Relaxed structures: P6/mmm YGa2(10-11) on P63/mmc K3Bi(10-10)

6 cells of YGa2(10-11) on 2 of K3Bi(10-10), with [10-1-2] along [0001]; the film is strained by −0.7% and −1.9% in the plane and +1.1% along its normal. The learned potential PET-MAD placed the film on the substrate, for up to three pairs of terminations. DFT then relaxed up to 6 Å on each side of the interface, with the rest of the substrate held and the rest of the film rigid, and the same atoms of each slab alone.

The interface (20 Bi, 60 Ga, 60 K and 30 Y atoms), relaxed in r2SCAN+rVV10:
170
Lattice="0 10.8565 0 -12.2572 0 0 0 0 53.76" pbc="T T F"
K -9.188 8.148 7.056
K -3.06 8.148 7.056
K -6.132 0.832 8.787
K -0.003 0.832 8.787
K -6.13 4.596 8.788
K -0.001 4.596 8.788
Bi -12.254 8.142 8.919
Bi -6.125 8.142 8.919
Bi -9.193 2.713 10.414
Bi -3.065 2.713 10.414
K -9.198 6.325 10.617
K -3.069 6.325 10.617
K -9.196 9.955 10.622
K -3.067 9.955 10.622
K -6.13 2.713 12.287
K -0.001 2.713 12.287
K -6.131 8.135 12.421
K -0.002 8.135 12.421
K -9.193 0.899 14.117
K -3.064 0.899 14.117
K -9.193 4.529 14.117
K -3.064 4.529 14.117
Bi -9.193 8.142 14.117
Bi -3.064 8.142 14.117
Bi -6.129 2.714 15.886
Bi 0 2.714 15.886
K -6.129 6.327 15.886
K 0 6.327 15.886
K -6.129 9.957 15.886
K 0 9.957 15.886
K -9.193 2.714 17.655
K -3.064 2.714 17.655
K -9.193 8.142 17.655
K -3.064 8.142 17.655
K -6.129 0.899 19.424
K 0 0.899 19.424
K -6.129 4.529 19.424
K 0 4.529 19.424
Bi -6.129 8.142 19.424
Bi 0 8.142 19.424
Bi -9.193 2.714 21.194
Bi -3.064 2.714 21.194
K -9.193 6.327 21.194
K -3.064 6.327 21.194
K -9.193 9.957 21.194
K -3.064 9.957 21.194
K -6.129 2.714 22.963
K 0 2.714 22.963
K -6.129 8.142 22.963
K 0 8.142 22.963
K -9.193 0.899 24.732
K -3.064 0.899 24.732
K -9.193 4.529 24.732
K -3.064 4.529 24.732
Bi -9.193 8.142 24.732
Bi -3.064 8.142 24.732
Bi -6.129 2.714 26.501
Bi 0 2.714 26.501
K -6.129 6.327 26.501
K 0 6.327 26.501
K -6.129 9.957 26.501
K 0 9.957 26.501
K -9.051 8.277 28.282
K -9.218 1.529 28.438
K -2.991 8.123 28.434
K -3.169 2.591 28.507
K -11.154 4.697 29.161
K -6.893 4.253 29.407
Bi -6.067 7.668 30.033
Bi -12.043 8.165 30.04
K -0.306 1.214 30.941
Bi -9.592 2.921 31.73
K -8.98 6.712 31.814
K -5.863 10.631 32.081
K -3.647 6.013 32.171
K -9.708 10.255 32.297
K -12.22 5.242 32.441
K -1.951 9.43 32.478
K -6.626 4.12 32.665
Bi -3.401 2.324 32.818
Ga -11.715 0.712 34.931
Ga -3.517 0.521 34.962
Ga -7.595 0.825 35.028
Y -9.691 2.851 35.038
Ga -9.655 6.218 35.036
Ga -5.575 6.244 35.076
Ga -1.512 6.309 35.095
Y -1.525 2.793 35.45
Y -5.442 2.77 35.57
Y -11.657 8.249 35.554
Y -7.616 8.229 35.577
Y -3.572 8.224 35.657
Ga -5.629 10.509 35.745
Ga -9.644 10.571 35.747
Ga -7.603 5.122 35.785
Ga -11.727 5.153 35.785
Ga -1.427 10.513 35.79
Ga -3.532 5.19 35.865
Ga -7.625 3.55 37.642
Ga -11.679 3.568 37.633
Ga -3.505 3.585 37.709
Ga -9.646 9.035 37.693
Ga -1.481 8.993 37.709
Ga -5.568 9.052 37.741
Y -3.516 0.483 38.138
Y -11.7 0.446 38.178
Y -7.606 0.446 38.209
Y -9.649 5.86 38.153
Y -5.583 5.874 38.203
Y -1.469 5.874 38.197
Ga -9.655 2.789 38.627
Ga -1.453 2.789 38.643
Ga -5.575 2.802 38.656
Ga -11.684 8.249 38.684
Ga -7.614 8.242 38.681
Ga -3.527 8.249 38.7
Ga -9.65 1.207 40.445
Ga -5.565 1.207 40.445
Ga -1.479 1.207 40.445
Ga -11.693 6.635 40.445
Ga -7.608 6.635 40.445
Ga -3.522 6.635 40.445
Y -11.693 3.523 40.908
Y -7.608 3.523 40.908
Y -3.522 3.523 40.908
Y -9.65 8.951 40.908
Y -5.565 8.951 40.908
Y -1.479 8.951 40.908
Ga -11.693 0.411 41.371
Ga -7.608 0.411 41.371
Ga -3.522 0.411 41.371
Ga -9.651 5.839 41.371
Ga -5.565 5.839 41.371
Ga -1.479 5.839 41.371
Ga -9.654 4.239 43.154
Ga -5.569 4.239 43.154
Ga -1.483 4.239 43.154
Ga -11.697 9.668 43.154
Ga -7.611 9.668 43.154
Ga -3.526 9.668 43.154
Y -9.65 1.158 43.594
Y -5.564 1.158 43.594
Y -1.479 1.158 43.594
Y -11.693 6.587 43.594
Y -7.607 6.587 43.594
Y -3.522 6.587 43.594
Ga -11.697 3.413 44.114
Ga -7.611 3.413 44.114
Ga -3.526 3.413 44.114
Ga -9.654 8.841 44.114
Ga -5.569 8.841 44.114
Ga -1.483 8.841 44.114
Ga -11.703 1.812 46.01
Ga -7.617 1.812 46.01
Ga -3.531 1.812 46.01
Ga -9.66 7.24 46.01
Ga -5.574 7.24 46.01
Ga -1.488 7.24 46.01
Y -9.66 4.111 46.306
Y -5.574 4.111 46.306
Y -1.488 4.111 46.306
Y -11.703 9.539 46.306
Y -7.617 9.539 46.306
Y -3.531 9.539 46.306
Ga -9.66 0.707 46.728
Ga -5.574 0.707 46.728
Ga -1.488 0.707 46.728
Ga -11.703 6.136 46.728
Ga -7.617 6.136 46.728
Ga -3.531 6.136 46.728

The strained slab of P6/mmm YGa2(10-11) alone (60 Ga and 30 Y atoms), relaxed in r2SCAN+rVV10:
90
Lattice="0 10.8565 0 -12.2572 0 0 0 0 25.6" pbc="T T F"
Ga -11.698 0.788 6.963
Ga -7.613 0.788 6.963
Ga -3.527 0.788 6.963
Ga -9.655 6.216 6.962
Ga -5.57 6.216 6.962
Ga -1.484 6.216 6.962
Y -9.655 2.83 7.379
Y -5.57 2.829 7.379
Y -1.484 2.83 7.379
Y -11.698 8.258 7.379
Y -7.613 8.258 7.379
Y -3.527 8.258 7.379
Ga -11.698 5.135 7.683
Ga -7.612 5.135 7.683
Ga -3.527 5.135 7.682
Ga -9.655 10.563 7.682
Ga -5.57 10.563 7.682
Ga -1.484 10.563 7.682
Ga -11.699 3.524 9.559
Ga -7.613 3.524 9.559
Ga -3.527 3.524 9.559
Ga -9.656 8.953 9.559
Ga -5.57 8.953 9.559
Ga -1.484 8.954 9.56
Y -11.699 0.404 10.097
Y -7.613 0.404 10.097
Y -3.527 0.404 10.097
Y -9.656 5.832 10.097
Y -5.57 5.832 10.097
Y -1.484 5.832 10.097
Ga -9.656 2.804 10.576
Ga -5.57 2.805 10.576
Ga -1.484 2.804 10.576
Ga -11.699 8.233 10.576
Ga -7.613 8.233 10.576
Ga -3.527 8.232 10.576
Ga -9.656 1.187 12.341
Ga -5.57 1.187 12.341
Ga -1.484 1.187 12.341
Ga -11.699 6.615 12.341
Ga -7.613 6.615 12.341
Ga -3.527 6.615 12.341
Y -11.698 3.503 12.805
Y -7.613 3.503 12.805
Y -3.527 3.503 12.805
Y -9.656 8.931 12.805
Y -5.57 8.931 12.805
Y -1.484 8.931 12.805
Ga -11.699 0.391 13.268
Ga -7.613 0.391 13.268
Ga -3.527 0.391 13.268
Ga -9.656 5.819 13.268
Ga -5.57 5.819 13.268
Ga -1.484 5.819 13.268
Ga -9.659 4.22 15.051
Ga -5.574 4.22 15.051
Ga -1.488 4.22 15.051
Ga -11.702 9.648 15.051
Ga -7.617 9.648 15.051
Ga -3.531 9.648 15.051
Y -9.655 1.139 15.491
Y -5.57 1.139 15.491
Y -1.484 1.139 15.491
Y -11.698 6.567 15.491
Y -7.613 6.567 15.491
Y -3.527 6.567 15.491
Ga -11.702 3.393 16.011
Ga -7.617 3.393 16.011
Ga -3.531 3.393 16.011
Ga -9.659 8.822 16.011
Ga -5.574 8.822 16.011
Ga -1.488 8.822 16.011
Ga -11.708 1.792 17.907
Ga -7.622 1.792 17.907
Ga -3.536 1.792 17.907
Ga -9.665 7.22 17.907
Ga -5.579 7.22 17.907
Ga -1.494 7.22 17.907
Y -9.665 4.091 18.202
Y -5.579 4.091 18.202
Y -1.494 4.091 18.202
Y -11.708 9.52 18.202
Y -7.622 9.52 18.202
Y -3.537 9.52 18.202
Ga -9.665 0.688 18.625
Ga -5.579 0.688 18.625
Ga -1.494 0.688 18.625
Ga -11.708 6.116 18.625
Ga -7.622 6.116 18.625
Ga -3.537 6.116 18.625
